Relaxed structures from a DFT study of a free-standing (111) film of 5 cation layers cut from cubic (Fm-3m) HfO2; bare

They can include metastable forms, forms that only their symmetry keeps from distorting, and reference structures, such as a clean host or a free molecule. Many lattices were held, and may come from another functional. Learned potentials proposed many of the starting structures, and made any amorphous part.

A film (20 Hf and 40 O atoms), relaxed in r2SCAN+rVV10:
60
Lattice="7.1274 0 0 3.5637 6.1725 0 0 0 27.4" pbc="T T F"
O 1.968 1.155 6.98
O 7.314 4.242 6.981
O 5.327 1.035 7.15
O 3.545 4.122 7.15
Hf 3.606 2.099 7.819
Hf 8.952 5.186 7.818
Hf 7.216 2.123 7.885
Hf 5.434 5.21 7.885
O 0.216 0.141 8.502
O 5.561 3.227 8.501
O 8.856 3.072 8.697
O 7.073 6.16 8.697
O 3.748 2.18 9.894
O 9.093 5.267 9.893
O 7.037 2.022 10.107
O 5.256 5.108 10.108
Hf 0.036 0.037 10.739
Hf 5.381 3.123 10.738
Hf 3.608 0.041 10.759
Hf 1.826 3.128 10.759
O 1.96 1.148 11.37
O 7.307 4.234 11.371
O 5.239 0.983 11.61
O 3.456 4.071 11.61
O 0.161 0.109 12.832
O 5.506 3.195 12.831
O 8.763 3.018 13.088
O 6.981 6.104 13.088
Hf 1.777 1.042 13.707
Hf 5.346 1.045 13.693
Hf 3.564 4.132 13.693
Hf 7.122 4.128 13.707
O 3.706 2.156 14.314
O 9.051 5.242 14.312
O 6.962 1.979 14.569
O 5.181 5.064 14.569
O 1.884 1.104 15.79
O 7.23 4.19 15.791
O 5.163 0.939 16.031
O 3.38 4.026 16.03
Hf 3.515 2.046 16.642
Hf 8.861 5.132 16.642
Hf 7.087 2.051 16.662
Hf 5.305 5.137 16.662
O 0.085 0.066 17.294
O 5.43 3.152 17.293
O 8.721 2.993 17.507
O 6.939 6.08 17.506
O 3.613 2.1 18.704
O 8.958 5.187 18.703
O 6.907 1.947 18.899
O 5.126 5.033 18.9
Hf 5.253 3.05 19.516
Hf 10.598 6.136 19.516
Hf 8.861 3.075 19.582
Hf 7.079 6.161 19.582
O 1.795 1.053 20.25
O 7.141 4.139 20.251
O 5.155 0.932 20.42
O 3.372 4.019 20.42

A film (20 Hf and 40 O atoms), relaxed in r2SCAN+rVV10 with its symmetry held:
60
Lattice="7.1274 0 0 3.5637 6.1725 0 0 0 27.1" pbc="T T F"
O 1.782 1.029 6.978
O 5.346 1.029 6.978
O 3.564 4.115 6.978
O 7.127 4.115 6.978
Hf 3.564 2.057 7.765
Hf 7.127 2.057 7.765
Hf 5.346 5.144 7.765
Hf 8.909 5.144 7.765
O 0 0 8.494
O 3.564 0 8.494
O 1.782 3.086 8.494
O 5.346 3.086 8.494
O 3.564 2.057 9.895
O 7.127 2.057 9.895
O 5.346 5.144 9.895
O 8.909 5.144 9.895
Hf 0 0 10.631
Hf 3.564 0 10.631
Hf 1.782 3.086 10.631
Hf 5.346 3.086 10.631
O 1.782 1.029 11.359
O 5.346 1.029 11.359
O 3.564 4.115 11.359
O 7.127 4.115 11.359
O 0 0 12.824
O 3.564 0 12.824
O 1.782 3.086 12.824
O 5.346 3.086 12.824
Hf 1.782 1.029 13.55
Hf 5.346 1.029 13.55
Hf 3.564 4.115 13.55
Hf 7.127 4.115 13.55
O 3.564 2.057 14.276
O 7.127 2.057 14.276
O 5.346 5.144 14.276
O 8.909 5.144 14.276
O 1.782 1.029 15.741
O 5.346 1.029 15.741
O 3.564 4.115 15.741
O 7.127 4.115 15.741
Hf 3.564 2.057 16.469
Hf 7.127 2.057 16.469
Hf 5.346 5.144 16.469
Hf 8.909 5.144 16.469
O 0 0 17.205
O 3.564 0 17.205
O 1.782 3.086 17.205
O 5.346 3.086 17.205
O 3.564 2.057 18.606
O 7.127 2.057 18.606
O 5.346 5.144 18.606
O 8.909 5.144 18.606
Hf 0 0 19.335
Hf 3.564 0 19.335
Hf 1.782 3.086 19.335
Hf 5.346 3.086 19.335
O 1.782 1.029 20.122
O 5.346 1.029 20.122
O 3.564 4.115 20.122
O 7.127 4.115 20.122
